Relaxed structures: P63mc Ru7B3(0001) on P63/m Si3N4(0001)

1 cell of Ru7B3(0001) on 1 of Si3N4(0001), with [1-210] along [11-20]; the film is strained by +1.9% and +1.9% in the plane and −1.5% along its normal. The learned potential PET-MAD placed the film on the substrate, for up to three pairs of terminations. DFT then relaxed up to 6 Å on each side of the interface, with the rest of the substrate held and the rest of the film rigid, and the same atoms of each slab alone.

The interface (15 B, 52 N, 35 Ru and 39 Si atoms), relaxed in r2SCAN+rVV10:
141
Lattice="7.5971 0 0 -3.7985 6.5793 0 0 0 43.2" pbc="T T F"
N -0.004 4.39 7.021
N 5.223 0.261 7.214
N 1.411 1.934 7.221
N 4.756 4.396 7.218
Si 0.042 2.711 7.487
Si -1.481 5.187 7.49
Si 1.431 5.266 7.485
Si 5.189 1.179 8.619
Si 2.226 1.498 8.62
Si 3.978 3.906 8.621
N 3.799 2.194 8.677
N -1.04 2.274 8.717
N 2.345 4.546 8.718
N -1.315 6.343 8.72
N 5.251 0.237 10.14
N 1.377 1.915 10.14
N -0.002 4.386 10.138
N 4.764 4.431 10.141
Si -0.185 2.654 10.191
Si 1.59 5.095 10.194
Si -1.41 5.412 10.194
Si 5.178 1.157 11.603
Si 2.211 1.518 11.602
N -1.023 2.185 11.617
N 3.799 2.193 11.607
Si 4.006 3.905 11.603
N 2.416 4.599 11.617
N -1.394 6.373 11.617
N 5.205 0.201 13.059
N 1.37 1.972 13.059
Si -0.215 2.672 13.059
N 0 4.386 13.059
N 4.821 4.407 13.059
Si 1.592 5.057 13.059
Si -1.377 5.43 13.059
Si 5.176 1.149 14.51
Si 2.206 1.522 14.51
N -1.022 2.172 14.51
N 3.799 2.193 14.51
Si 4.014 3.907 14.51
N 2.428 4.608 14.51
N -1.406 6.378 14.51
N 5.205 0.201 15.961
N 1.37 1.972 15.961
Si -0.215 2.672 15.961
N 0 4.386 15.961
N 4.821 4.407 15.961
Si 1.592 5.057 15.961
Si -1.377 5.43 15.961
Si 5.176 1.149 17.413
Si 2.206 1.522 17.413
N -1.022 2.172 17.413
N 3.799 2.193 17.413
Si 4.014 3.907 17.413
N 2.428 4.608 17.413
N -1.406 6.378 17.413
N 5.205 0.201 18.864
N 1.37 1.972 18.864
Si -0.215 2.672 18.864
N 0 4.386 18.864
N 4.821 4.407 18.864
Si 1.592 5.057 18.864
Si -1.377 5.43 18.864
Si 5.184 1.153 20.312
Si 2.208 1.523 20.331
N -1.01 2.173 20.312
N 3.802 2.195 20.342
Si 4.002 3.913 20.317
N 2.416 4.61 20.326
N -1.407 6.378 20.297
Si -1.38 5.425 21.735
N 5.191 0.206 21.752
N 1.396 1.979 21.796
Si -0.196 2.661 21.764
N -0.002 4.38 21.818
N 4.808 4.415 21.762
Si 1.589 5.065 21.793
N -1.332 6.414 23.127
Si 5.156 1.138 23.214
N -1.05 2.157 23.165
Si 4.017 3.952 23.24
N 2.429 4.598 23.241
Si 2.198 1.543 23.302
N 3.812 2.226 23.372
N 5.099 0.089 24.595
N 4.925 4.531 24.602
Si -1.217 5.513 24.587
N 1.327 1.98 24.701
Si -0.294 2.499 24.691
N 0.014 4.276 24.829
Si 1.691 4.947 24.797
Ru 3.588 0.64 26.064
Ru 4.918 3.127 26.101
Ru 6.331 0.728 26.159
Ru -2.799 5.806 26.335
Ru 1.204 1.88 26.879
Ru -0.241 4.473 26.987
Ru 2.553 4.574 27.038
B 3.279 2.459 27.199
B -1.023 2.483 27.265
B 1.021 6.189 27.368
Ru 2.616 0.108 28.389
Ru 7.291 0.169 28.421
Ru 4.964 1.526 28.448
Ru 4.959 4.191 28.396
Ru 2.564 2.842 29.192
Ru -0.204 2.851 29.201
Ru 1.148 5.241 29.257
B 1.189 1.173 29.595
B -1.004 4.904 29.602
B 3.317 4.919 29.581
Ru 3.547 0.652 30.705
Ru 6.388 0.661 30.731
Ru 4.974 3.103 30.705
Ru -2.632 5.849 30.73
Ru 1.165 2.025 31.541
Ru -0.238 4.484 31.543
Ru 2.591 4.472 31.542
B -0.983 2.409 31.893
B 3.332 2.419 31.893
B 1.168 6.154 31.893
Ru 2.627 0.117 33.024
Ru 7.313 0.112 33.023
Ru 4.974 4.171 33.023
Ru 4.969 1.465 33.065
Ru -0.263 2.833 33.874
Ru 2.607 2.832 33.873
Ru 1.173 5.315 33.873
B 1.171 1.165 34.132
B -0.989 4.911 34.133
B 3.336 4.905 34.131
Ru -2.627 5.856 35.308
Ru 3.483 0.609 35.418
Ru 6.46 0.608 35.416
Ru 4.972 3.188 35.419
Ru 1.175 2.018 35.987
Ru -0.25 4.484 35.987
Ru 2.598 4.483 35.986
B -0.886 2.473 36.183
B 3.234 2.474 36.183
B 1.174 6.04 36.184

The strained slab of P63mc Ru7B3(0001) alone (15 B and 35 Ru atoms), relaxed in r2SCAN+rVV10:
50
Lattice="7.5971 0 0 -3.7985 6.5793 0 0 0 23.04" pbc="T T F"
Ru 3.505 0.621 6.519
Ru 6.43 0.62 6.521
Ru 4.968 3.153 6.519
Ru -2.632 5.851 6.648
Ru 1.169 2.109 7.482
B -0.961 2.429 7.516
B 3.299 2.428 7.514
Ru -0.174 4.433 7.483
Ru 2.51 4.431 7.482
B 1.168 6.117 7.516
Ru 2.51 0.046 8.737
Ru 7.424 0.046 8.739
Ru 4.968 1.464 8.683
Ru 4.968 4.302 8.737
Ru -0.275 2.827 9.641
Ru 2.611 2.824 9.64
Ru 1.169 5.323 9.641
B 1.168 1.192 9.97
B -0.966 4.892 9.97
B 3.305 4.89 9.97
Ru 3.543 0.649 11.036
Ru 6.385 0.643 11.038
Ru 4.966 3.105 11.036
Ru -2.628 5.85 11.125
Ru 1.159 2.024 11.89
Ru -0.244 4.482 11.892
Ru 2.585 4.47 11.89
B -0.989 2.408 12.241
B 3.326 2.418 12.241
B 1.162 6.152 12.241
Ru 2.621 0.116 13.372
Ru 7.307 0.11 13.371
Ru 4.963 1.464 13.413
Ru 4.968 4.17 13.371
Ru -0.269 2.832 14.222
Ru 2.601 2.83 14.221
Ru 1.167 5.314 14.222
B 1.164 1.164 14.48
B -0.995 4.91 14.481
B 3.33 4.904 14.479
Ru -2.633 5.854 15.656
Ru 3.477 0.608 15.767
Ru 6.453 0.606 15.764
Ru 4.966 3.186 15.767
Ru 1.169 2.016 16.335
Ru -0.257 4.482 16.335
Ru 2.592 4.481 16.335
B -0.892 2.471 16.531
B 3.228 2.472 16.532
B 1.167 6.038 16.532

The interface (15 B, 52 N, 35 Ru and 39 Si atoms), relaxed in r2SCAN+rVV10:
141
Lattice="7.5971 0 0 -3.7985 6.5793 0 0 0 43.2" pbc="T T F"
N -0.004 4.39 6.927
N 5.223 0.261 7.12
N 1.411 1.934 7.127
N 4.756 4.396 7.124
Si 0.042 2.711 7.393
Si -1.481 5.187 7.396
Si 1.431 5.266 7.391
Si 5.189 1.179 8.525
Si 2.226 1.498 8.526
Si 3.978 3.906 8.527
N 3.799 2.194 8.583
N -1.04 2.274 8.623
N 2.345 4.546 8.624
N -1.315 6.343 8.625
N 5.251 0.237 10.046
N 1.377 1.915 10.046
N -0.002 4.386 10.044
N 4.764 4.431 10.047
Si -0.185 2.654 10.097
Si 1.59 5.095 10.099
Si -1.41 5.412 10.1
Si 5.178 1.157 11.509
Si 2.211 1.518 11.508
N -1.023 2.185 11.522
N 3.799 2.193 11.513
Si 4.006 3.905 11.509
N 2.416 4.599 11.522
N -1.394 6.373 11.523
N 5.205 0.201 12.965
N 1.37 1.972 12.965
Si -0.215 2.672 12.965
N 0 4.386 12.965
N 4.821 4.407 12.965
Si 1.592 5.057 12.965
Si -1.377 5.43 12.965
Si 5.176 1.149 14.416
Si 2.206 1.522 14.416
N -1.022 2.172 14.416
N 3.799 2.193 14.416
Si 4.014 3.907 14.416
N 2.428 4.608 14.416
N -1.406 6.378 14.416
N 5.205 0.201 15.867
N 1.37 1.972 15.867
Si -0.215 2.672 15.867
N 0 4.386 15.867
N 4.821 4.407 15.867
Si 1.592 5.057 15.867
Si -1.377 5.43 15.867
Si 5.176 1.149 17.319
Si 2.206 1.522 17.319
N -1.022 2.172 17.319
N 3.799 2.193 17.319
Si 4.014 3.907 17.319
N 2.428 4.608 17.319
N -1.406 6.378 17.319
N 5.205 0.201 18.77
N 1.37 1.972 18.77
Si -0.215 2.672 18.77
N 0 4.386 18.77
N 4.821 4.407 18.77
Si 1.592 5.057 18.77
Si -1.377 5.43 18.77
Si 5.176 1.147 20.229
Si 2.204 1.523 20.229
N -1.017 2.162 20.214
N 3.798 2.193 20.247
Si 4.015 3.909 20.229
N 2.435 4.618 20.214
N -1.418 6.379 20.214
N 0 4.386 21.647
N 5.181 0.201 21.686
N 1.382 1.992 21.686
Si -0.213 2.673 21.66
N 4.833 4.387 21.686
Si 1.59 5.058 21.66
Si -1.377 5.427 21.66
N -1.05 2.162 23.073
N 2.451 4.589 23.073
N -1.401 6.407 23.073
Si 5.18 1.132 23.153
Si 2.189 1.528 23.153
Si 4.027 3.92 23.153
N 3.799 2.193 23.257
N 0 4.386 24.411
N 5.343 0.118 24.62
N 1.229 1.893 24.62
Si -0.409 2.718 24.601
N 4.823 4.568 24.62
Si 1.65 4.866 24.601
Si -1.24 5.575 24.601
B 5.937 0.746 25.873
B 1.477 1.064 25.873
B 3.979 4.769 25.871
Ru 3.674 0.623 26.065
Ru 5.218 2.869 26.063
Ru 2.498 3.087 26.066
Ru 3.797 6.578 27.147
Ru 0.032 2.6 27.233
Ru -1.564 5.246 27.233
Ru 1.525 5.31 27.235
Ru 5.261 1.339 28.236
Ru 2.324 1.351 28.233
B -1.676 3.395 28.214
B 1.692 3.431 28.212
Ru 3.805 3.888 28.233
B -0.023 6.331 28.215
Ru -0.003 4.384 29.383
Ru 0 1.651 29.579
Ru -2.37 5.752 29.578
Ru 2.366 5.753 29.58
Ru 3.795 0.522 30.359
Ru 2.349 3.031 30.356
Ru 5.247 3.027 30.359
B 1.664 0.964 30.699
B 5.929 0.958 30.698
B 3.801 4.656 30.699
Ru 0 0 31.815
Ru 0.004 2.765 31.844
Ru -1.404 5.193 31.842
Ru 1.402 5.194 31.844
Ru 2.377 1.373 32.659
Ru 5.22 1.371 32.657
Ru 3.801 3.832 32.658
B -1.674 3.415 33.038
B 1.675 3.421 33.046
B -0.001 6.317 33.044
Ru 0.003 1.522 34.138
Ru -0.006 4.381 34.097
Ru -2.473 5.816 34.138
Ru 2.482 5.818 34.136
Ru 3.8 0.56 34.986
Ru 2.386 3.009 34.989
Ru 5.219 3.011 34.988
B 1.735 1.001 35.611
B 5.866 0.999 35.608
B 3.802 4.577 35.607
Ru 0.003 2.88 36.241
Ru -1.293 5.138 36.241
Ru 1.311 5.141 36.237
Ru 3.8 6.573 36.306

The strained slab of P63mc Ru7B3(0001) alone (15 B and 35 Ru atoms), relaxed in r2SCAN+rVV10:
50
Lattice="7.5971 0 0 -3.7985 6.5793 0 0 0 23.04" pbc="T T F"
Ru 3.793 0.642 6.513
Ru 2.45 2.971 6.512
Ru 5.141 2.973 6.513
B 1.644 0.955 6.559
B 5.944 0.953 6.559
B 3.793 4.676 6.559
Ru -0.004 2.507 7.27
Ru -1.635 5.33 7.267
Ru 1.623 5.329 7.271
Ru 7.592 0.001 7.581
B -1.604 3.465 8.498
B 1.592 3.466 8.499
B -0.006 6.233 8.498
Ru 2.366 1.372 8.569
Ru 5.221 1.37 8.568
Ru 3.792 3.842 8.569
Ru -0.005 1.754 9.739
Ru -0.006 4.388 9.669
Ru -2.285 5.704 9.738
Ru 2.275 5.704 9.739
Ru 3.793 0.513 10.655
Ru 2.339 3.034 10.655
Ru 5.25 3.034 10.654
B 1.626 0.942 10.89
B 5.963 0.942 10.891
B 3.794 4.697 10.891
Ru 7.593 0.001 12.044
Ru 0 2.766 12.074
Ru -1.408 5.194 12.071
Ru 1.398 5.195 12.074
Ru 2.373 1.374 12.888
Ru 5.216 1.372 12.886
Ru 3.797 3.833 12.887
B -1.678 3.416 13.267
B 1.671 3.422 13.275
B -0.005 6.318 13.273
Ru -0.01 4.382 14.326
Ru -0.001 1.523 14.367
Ru -2.477 5.817 14.367
Ru 2.478 5.819 14.365
Ru 3.796 0.561 15.216
Ru 2.382 3.01 15.219
Ru 5.215 3.012 15.217
B 1.731 1.002 15.841
B 5.862 1 15.838
B 3.798 4.578 15.836
Ru -0.001 2.881 16.47
Ru -1.297 5.138 16.47
Ru 1.307 5.142 16.466
Ru 3.796 6.574 16.535
